Relaxed structures: P-3m1 Hf2N2S(01-11) on I4/mmm Sr4As2O(001)

4 cells of Hf2N2S(01-11) on 4 of Sr4As2O(001), with [2-1-10] along [1-10]; the film is strained by −3.6% and −4.2% in the plane and +4.5% along its normal. The learned potential PET-MAD placed the film on the substrate, for up to three pairs of terminations. DFT then relaxed up to 6 Å on each side of the interface, with the rest of the substrate held and the rest of the film rigid, and the same atoms of each slab alone.

The interface (24 As, 64 Hf, 64 N, 12 O, 32 S and 48 Sr atoms), relaxed in r2SCAN+rVV10:
244
Lattice="4.8388 4.8388 0 -9.6777 9.6777 0 0 0 60.48" pbc="T T F"
Sr 0.001 0.007 7.194
Sr -4.838 4.846 7.194
Sr 0.001 4.846 7.194
Sr -4.838 9.684 7.194
As 2.415 2.415 7.727
As -2.423 7.254 7.727
As 2.416 7.254 7.727
As -2.423 12.093 7.727
O 0 4.838 9.798
O 4.839 4.838 9.798
O -4.839 9.676 9.798
O 0 9.676 9.798
Sr -0.003 2.42 9.926
Sr -2.421 4.838 9.924
Sr 2.418 4.838 9.924
Sr -4.841 7.259 9.926
Sr -0.003 7.259 9.926
Sr -7.26 9.677 9.924
Sr -2.421 9.677 9.924
Sr -4.841 12.098 9.926
As -2.419 2.419 12.183
As 2.419 2.419 12.183
As -7.258 7.258 12.183
As -2.419 7.258 12.183
Sr 0 0 12.792
Sr -4.839 4.839 12.792
Sr 0 4.839 12.792
Sr -4.839 9.678 12.792
Sr -2.419 2.419 15.295
Sr 2.419 2.419 15.295
Sr -7.258 7.258 15.295
Sr -2.419 7.258 15.295
As 0 0 15.904
As -4.839 4.839 15.904
As 0 4.839 15.904
As -4.839 9.678 15.904
O -2.419 2.419 18.119
Sr 0 2.419 18.119
O 2.419 2.419 18.119
Sr -2.419 4.839 18.119
Sr 2.419 4.839 18.119
O -7.258 7.258 18.119
Sr -4.839 7.258 18.119
O -2.419 7.258 18.119
Sr 0 7.258 18.119
Sr -7.258 9.678 18.119
Sr -2.419 9.678 18.119
Sr -4.839 12.097 18.119
As 0 0 20.334
As -4.839 4.839 20.334
As 0 4.839 20.334
As -4.839 9.678 20.334
Sr -2.419 2.419 20.943
Sr 2.419 2.419 20.943
Sr -7.258 7.258 20.943
Sr -2.419 7.258 20.943
Sr 0 0 23.446
Sr -4.839 4.839 23.446
Sr 0 4.839 23.446
Sr -4.839 9.678 23.446
As -2.419 2.419 24.055
As 2.419 2.419 24.055
As -7.258 7.258 24.055
As -2.419 7.258 24.055
Sr 0.019 2.398 26.212
O 0.006 4.829 26.247
Sr -2.402 4.861 26.216
O -4.831 9.669 26.249
Sr -2.401 9.655 26.217
Sr -4.862 12.079 26.213
Sr 2.4 4.834 26.275
O 4.815 4.817 26.322
O -4.819 4.86 26.329
Sr -4.841 7.275 26.275
Sr 0.053 7.263 26.366
Sr -7.267 9.625 26.36
As -2.327 2.464 28.447
As -2.47 12.003 28.443
As -2.286 7.262 28.598
As -7.269 11.966 28.58
Sr -0.198 4.656 28.977
Sr 4.67 4.852 28.979
Sr -4.854 5.006 28.98
Sr -4.676 9.878 28.975
N 0.487 3.256 31.14
N -3.3 9.162 31.136
N 3.103 5.369 31.266
N -5.405 6.534 31.267
S 0.767 7.639 31.706
S -7.68 8.875 31.704
Hf 1.828 1.9 31.881
Hf -1.299 2.486 31.887
S -1.654 5.189 31.854
Hf -1.939 7.813 31.858
Hf -2.522 10.938 31.892
S -5.228 11.295 31.86
Hf 1.217 4.928 32.072
Hf -4.966 8.423 32.067
Hf -4.24 5.324 32.429
Hf -5.363 13.882 32.427
N 0.163 1.266 32.972
N -3.547 7.218 33.048
N -1.305 9.472 32.968
N 2.424 3.514 33.055
N -1.7 2.852 34.001
N -2.889 11.339 34.002
N 0.742 5.286 34.083
N -5.325 8.896 34.08
Hf -1.076 4.668 34.879
Hf 1.361 7.07 34.923
Hf -7.107 8.277 34.924
Hf -4.707 10.714 34.878
Hf -0.314 1.543 35.007
S -3.752 4.889 35.003
Hf -1.582 9.951 35.005
S -4.926 13.391 35.004
Hf 2.085 3.908 35.087
S -1.292 7.296 35.132
Hf -3.946 7.555 35.081
S -7.334 10.931 35.127
N 0.255 3.327 35.861
N 2.716 5.743 35.863
N -5.781 6.922 35.862
N -3.367 9.383 35.86
N -1.386 4.98 36.989
N 1.034 7.4 36.989
N -7.434 8.609 36.989
N -5.015 11.029 36.989
Hf -3.198 4.367 37.82
Hf -0.778 6.786 37.82
Hf -6.827 10.415 37.82
Hf -4.407 12.835 37.82
S 0.195 0.974 37.889
S 2.614 3.394 37.889
S -3.434 7.023 37.889
S -1.015 9.442 37.889
Hf -0.042 3.631 37.951
Hf 2.377 6.051 37.951
Hf -6.091 7.261 37.951
Hf -3.671 9.68 37.951
N -1.855 3.018 38.784
N 0.565 5.438 38.784
N -5.484 9.067 38.784
N -3.064 11.486 38.784
N -3.513 4.688 39.898
N -1.093 7.107 39.898
N -7.142 10.736 39.898
N -4.723 13.156 39.898
Hf -2.905 6.494 40.728
Hf -0.486 8.913 40.728
Hf -8.954 10.123 40.728
Hf -6.534 12.543 40.728
S 0.487 3.101 40.797
S 2.907 5.521 40.797
S -5.561 6.73 40.797
S -3.142 9.15 40.797
Hf -2.169 3.339 40.86
Hf 0.25 5.758 40.86
Hf -5.798 9.387 40.86
Hf -3.379 11.807 40.86
N -1.562 5.145 41.692
N 0.857 7.565 41.692
N -7.611 8.774 41.692
N -5.192 11.194 41.692
N 0.409 0.766 42.806
N 2.828 3.186 42.806
N -3.22 6.815 42.806
N -0.801 9.234 42.806
Hf 1.016 2.572 43.637
Hf 3.436 4.992 43.637
Hf -5.032 6.202 43.637
Hf -2.613 8.621 43.637
S -1.64 2.809 43.705
S 0.779 5.228 43.705
S -5.269 8.857 43.705
S -2.85 11.277 43.705
Hf -1.877 5.466 43.768
Hf 0.543 7.885 43.768
Hf -7.926 9.095 43.768
Hf -5.506 11.515 43.768
N -3.689 4.853 44.6
N -1.27 7.272 44.6
N -7.319 10.902 44.6
N -4.899 13.321 44.6
N 0.701 2.893 45.714
N 3.121 5.313 45.714
N -5.347 6.523 45.714
N -2.928 8.942 45.714
Hf -1.111 2.28 46.545
Hf 1.309 4.7 46.545
Hf -4.74 8.329 46.545
Hf -2.32 10.748 46.545
S -1.348 4.936 46.613
S 1.072 7.355 46.613
S -7.396 8.565 46.613
S -4.977 10.985 46.613
Hf -4.004 5.174 46.676
Hf -1.585 7.593 46.676
Hf -7.633 11.222 46.676
Hf -5.214 13.642 46.676
N 0.232 0.931 47.508
N 2.652 3.351 47.508
N -3.397 6.98 47.508
N -0.978 9.399 47.508
N -1.419 2.585 48.614
N 1 5.005 48.614
N -5.048 8.634 48.614
N -2.629 11.053 48.614
Hf -0.821 4.407 49.398
Hf 1.599 6.826 49.398
Hf -6.869 8.036 49.398
Hf -4.45 10.456 49.398
S -3.491 4.657 49.484
S -1.072 7.077 49.484
S -7.12 10.706 49.484
S -4.701 13.125 49.484
Hf -0.094 1.261 49.612
Hf 2.326 3.68 49.612
Hf -3.723 7.309 49.612
Hf -1.303 9.729 49.612
N 0.513 3.074 50.446
N 2.932 5.494 50.446
N -5.536 6.704 50.446
N -3.116 9.123 50.446
N -1.189 4.772 51.407
N 1.231 7.191 51.407
N -7.237 8.401 51.407
N -4.818 10.82 51.407
Hf -2.988 4.151 52.212
Hf -0.568 6.571 52.212
Hf -6.617 10.2 52.212
Hf -4.197 12.619 52.212
Hf 0.097 3.487 52.524
Hf 2.516 5.906 52.524
Hf -5.952 7.116 52.524
Hf -3.532 9.536 52.524
S 0.453 0.713 52.67
S 2.872 3.133 52.67
S -3.177 6.762 52.67
S -0.757 9.181 52.67
N -1.76 2.923 53.271
N 0.66 5.343 53.271
N -5.389 8.972 53.271
N -2.97 11.391 53.271

The strained slab of P-3m1 Hf2N2S(01-11) alone (64 Hf, 64 N and 32 S atoms), relaxed in r2SCAN+rVV10:
160
Lattice="4.8388 4.8388 0 -9.6777 9.6777 0 0 0 35.84" pbc="T T F"
N 0.63 2.947 6.901
N 3.05 5.367 6.901
N -5.418 6.577 6.901
N -2.999 8.996 6.901
S -1.586 5.164 7.399
S 0.834 7.583 7.398
S -7.635 8.793 7.398
S -5.215 11.212 7.399
Hf -1.22 2.379 7.634
Hf 1.199 4.798 7.634
Hf -4.849 8.427 7.634
Hf -2.43 10.847 7.634
Hf -4.183 5.341 7.938
Hf -1.763 7.761 7.938
Hf -7.812 11.39 7.938
Hf -5.392 13.809 7.938
N 0.069 1.09 8.746
N 2.488 3.509 8.746
N -3.56 7.138 8.746
N -1.141 9.558 8.746
N -1.651 2.809 9.71
N 0.769 5.228 9.71
N -5.28 8.857 9.71
N -2.861 11.277 9.71
Hf -1.029 4.607 10.562
Hf 1.39 7.026 10.562
Hf -7.078 8.236 10.562
Hf -4.658 10.655 10.562
S -3.681 4.839 10.688
S -1.262 7.259 10.688
S -7.31 10.888 10.688
S -4.891 13.307 10.688
Hf -0.304 1.462 10.754
Hf 2.116 3.881 10.754
Hf -3.933 7.51 10.754
Hf -1.513 9.93 10.754
N 0.299 3.279 11.547
N 2.718 5.698 11.547
N -5.75 6.908 11.547
N -3.331 9.327 11.547
N -1.361 4.941 12.662
N 1.059 7.361 12.662
N -7.409 8.57 12.662
N -4.99 10.99 12.662
Hf -3.172 4.328 13.492
Hf -0.753 6.747 13.492
Hf -6.802 10.376 13.492
Hf -4.382 12.796 13.492
S 0.22 0.935 13.561
S 2.639 3.355 13.561
Hf -0.017 3.592 13.623
Hf 2.402 6.012 13.623
S -3.409 6.984 13.561
Hf -6.066 7.221 13.623
S -0.99 9.403 13.561
Hf -3.646 9.641 13.623
N -1.83 2.979 14.456
N 0.59 5.399 14.456
N -5.459 9.028 14.456
N -3.039 11.447 14.456
N -3.488 4.649 15.57
N -1.068 7.068 15.57
N -7.117 10.697 15.57
N -4.697 13.117 15.57
Hf -2.88 6.455 16.401
Hf -0.461 8.874 16.401
Hf -8.929 10.084 16.401
Hf -6.509 12.504 16.401
S 0.512 3.062 16.469
Hf -2.144 3.3 16.532
S 2.932 5.482 16.469
Hf 0.275 5.719 16.532
S -5.536 6.691 16.469
S -3.117 9.111 16.469
Hf -5.773 9.348 16.532
Hf -3.354 11.768 16.532
N -1.537 5.106 17.364
N 0.882 7.526 17.364
N -7.586 8.735 17.364
N -5.166 11.155 17.364
N 0.434 0.727 18.478
N 2.853 3.147 18.478
N -3.195 6.776 18.478
N -0.776 9.195 18.478
Hf 1.041 2.533 19.309
Hf 3.461 4.953 19.309
Hf -5.007 6.163 19.309
Hf -2.588 8.582 19.309
S -1.615 2.77 19.377
S 0.805 5.189 19.377
Hf -1.852 5.427 19.44
Hf 0.568 7.846 19.44
S -5.244 8.818 19.377
Hf -7.9 9.056 19.44
S -2.824 11.238 19.377
Hf -5.481 11.476 19.44
N -3.664 4.814 20.272
N -1.245 7.233 20.272
N -7.293 10.862 20.272
N -4.874 13.282 20.272
N 0.726 2.854 21.386
N 3.146 5.274 21.386
N -5.322 6.483 21.386
N -2.903 8.903 21.386
Hf -1.086 2.241 22.217
Hf 1.334 4.66 22.217
Hf -4.715 8.29 22.217
Hf -2.295 10.709 22.217
S -1.322 4.897 22.285
Hf -3.979 5.135 22.348
S 1.097 7.316 22.285
Hf -1.559 7.554 22.348
S -7.371 8.526 22.285
S -4.952 10.945 22.285
Hf -7.608 11.183 22.348
Hf -5.189 13.602 22.348
N 0.257 0.892 23.18
N 2.677 3.312 23.18
N -3.372 6.941 23.18
N -0.953 9.36 23.18
N -1.394 2.546 24.286
N 1.026 4.965 24.286
N -5.023 8.595 24.286
N -2.604 11.014 24.286
Hf -0.795 4.368 25.07
Hf 1.624 6.787 25.07
Hf -6.844 7.997 25.07
Hf -4.425 10.416 25.07
S -3.466 4.618 25.157
S -1.046 7.038 25.157
S -7.095 10.667 25.157
S -4.676 13.086 25.157
Hf -0.069 1.222 25.284
Hf 2.351 3.641 25.284
Hf -3.698 7.27 25.284
Hf -1.278 9.689 25.284
N 0.538 3.035 26.118
N 2.958 5.455 26.118
N -5.511 6.664 26.118
N -3.091 9.084 26.118
N -1.164 4.732 27.079
N 1.256 7.152 27.079
N -7.212 8.362 27.079
N -4.793 10.781 27.079
Hf -2.962 4.112 27.884
Hf -0.543 6.532 27.884
Hf -6.592 10.161 27.884
Hf -4.172 12.58 27.884
Hf 0.122 3.448 28.196
Hf 2.541 5.867 28.196
Hf -5.927 7.077 28.196
Hf -3.507 9.496 28.196
S 0.478 0.674 28.342
S 2.897 3.094 28.342
S -3.151 6.723 28.342
S -0.732 9.142 28.342
N -1.735 2.884 28.944
N 0.685 5.303 28.944
N -5.364 8.933 28.944
N -2.944 11.352 28.944
